Relaxed point defects in AsTeSe4 (C2/m)

Each is one defect in a periodic cell, named by the atoms that it adds and removes. Nearby atoms may have rearranged, and its site needn't be the most stable one. Unless it was free, the lattice is the bulk crystal's, which may come from another functional.

One Se vacancy (As8Se31Te8), relaxed in r2SCAN+rVV10:
47
Lattice="0.9942 7.5127 -6.4205 0.9942 -7.5127 -6.4205 -10.5118 0 -12.6295" pbc="T T T"
Te -8.951 1.803 -22.244
Se -7.76 1.932 -19.815
Se -7.76 -1.848 -19.749
As -9.286 -3.754 -19.042
As -9.499 0.006 -18.986
As -9.488 3.615 -19.006
Se -4.947 0.021 -18.461
Se -8.111 -3.827 -16.742
Se -8.268 3.678 -16.722
Se -8.109 0.024 -16.558
Te -3.812 -3.683 -16.022
Te -3.783 0.042 -16.007
Te -3.858 3.814 -15.996
Te -9.835 -1.917 -15.799
Te -9.92 1.857 -15.727
Se -5.629 -5.609 -15.138
Se -5.556 -1.827 -15.14
Se -5.569 1.936 -15.148
Se -5.664 5.684 -15.075
Se -2.439 3.685 -13.596
Se -2.461 -3.625 -13.49
Se -2.447 0.002 -13.484
Se -8.706 2.021 -13.388
As -4.049 -5.646 -12.763
As -3.998 -1.826 -12.762
As 1.528 -0.112 -12.775
As -3.979 1.989 -12.776
As -4.355 5.688 -12.718
Se -6.167 0.117 -12.155
Se -6.168 -3.653 -12.148
Se 0.227 1.788 -12.137
Se -5.944 3.857 -12.053
Se 0.052 -1.887 -11.971
Se -7.573 -1.755 -12.015
Se -2.905 -5.562 -10.483
Se -2.924 1.896 -10.472
Se -2.942 5.651 -10.479
Se -2.933 -1.805 -10.417
Te 1.44 -1.809 -9.58
Te -4.886 0.077 -9.58
Se -0.213 3.541 -9.015
Se -0.24 -3.566 -8.766
Se -0.344 -0.033 -8.549
Se -3.485 0.214 -7.168
Se -0.67 2.036 -5.743
Se -0.686 -1.704 -5.349
Se -1.344 -0.195 -2.159

One As vacancy (As7Se32Te8), relaxed in r2SCAN+rVV10:
47
Lattice="0.9942 7.5127 -6.4205 0.9942 -7.5127 -6.4205 -10.5118 0 -12.6295" pbc="T T T"
Se -7.167 -0.072 -23.282
Te -9.017 1.863 -22.182
Se -7.713 -1.922 -19.767
Se -7.698 1.791 -19.846
As -9.343 -3.748 -19.03
As -9.363 -0.029 -19.045
As -9.504 3.695 -18.99
Se -4.992 -0.018 -18.429
Se -8.176 3.721 -16.772
Se -8.153 -3.791 -16.709
Se -8.153 -0.008 -16.707
Te -3.753 -0.012 -15.954
Te -10.001 -1.891 -15.835
Te -10.006 1.855 -15.808
Se -5.567 -5.674 -15.07
Se -5.572 1.885 -15.052
Se -5.569 5.633 -15.052
Se -5.595 -1.902 -15.031
Se -2.508 -3.76 -13.49
Se -2.509 -0.028 -13.494
Se -2.484 3.734 -13.484
Se -8.715 1.872 -13.385
As -4.254 -5.662 -12.754
As -4.255 -1.895 -12.764
As -4.247 1.873 -12.753
Se 1.921 0.091 -12.737
As -4.234 5.624 -12.74
Se 0.265 1.722 -12.18
Se 0.25 -1.92 -12.086
Se -6.005 -3.755 -12.018
Se -5.992 -0.024 -12.024
Se -5.982 3.733 -12.013
Se -2.91 -1.899 -10.455
Se -2.931 -5.649 -10.444
Se -2.917 1.862 -10.448
Se -2.922 5.625 -10.433
Te -4.743 -3.763 -9.551
Te 1.463 -1.923 -9.64
Te -4.737 -0.026 -9.549
Te -4.744 3.731 -9.537
Se -0.344 3.673 -8.872
Se -0.317 -3.74 -8.709
Se -0.317 -0.066 -8.68
Se -3.488 -0.008 -7.064
Se -0.632 2.026 -5.766
Se -0.658 -1.903 -5.504
Se -1.365 -0.007 -2.455

One Te vacancy (As8Se32Te7), relaxed in r2SCAN+rVV10:
47
Lattice="0.9942 7.5127 -6.4205 0.9942 -7.5127 -6.4205 -10.5118 0 -12.6295" pbc="T T T"
Se -7.181 0.063 -23.036
Se -8.745 1.878 -22.142
Se -7.81 1.878 -19.958
Se -7.899 -2.064 -19.721
Se -5.022 -0.003 -18.43
Se -8.196 0.024 -16.82
Se -8.196 3.731 -16.82
Se -8.175 -3.821 -16.616
Te -3.772 -3.748 -15.953
Te -3.786 0.01 -15.944
Te -9.949 1.878 -15.9
Te -3.786 3.745 -15.944
Se -5.586 -5.635 -15.055
Se -5.601 -1.879 -15.044
Se -5.616 1.878 -15.035
Se -5.601 5.634 -15.044
Se -2.52 -3.754 -13.484
Se -2.52 0.019 -13.468
Se -2.52 3.736 -13.468
Se -8.784 1.878 -13.44
Se -8.893 -1.694 -13.301
As -4.259 -5.635 -12.748
As -4.269 -1.888 -12.731
As -4.257 1.878 -12.731
As -4.269 5.644 -12.731
Se 0.166 -1.937 -12.103
Se -6.017 -3.754 -12.01
Se -6.013 -0.002 -11.994
Se -6.013 3.757 -11.994
Se -2.925 1.878 -10.452
Se -2.952 -5.635 -10.441
Se -2.951 -1.9 -10.425
Se -2.951 5.655 -10.425
Te 1.434 -1.842 -9.703
Te -4.766 -0.009 -9.532
Se -0.294 0.038 -8.822
Se -0.294 3.717 -8.822
Se -0.33 -3.763 -8.743
Se -3.514 -0.003 -7.063
As 0.987 -3.751 -6.529
As 0.825 -0.016 -6.476
As 0.825 3.771 -6.476
Se -0.801 1.878 -5.765
Se -0.829 -1.821 -5.682
Te 0.44 -1.915 -3.283
Se -1.324 0.006 -2.323
As -0.008 -0.007 -0.108
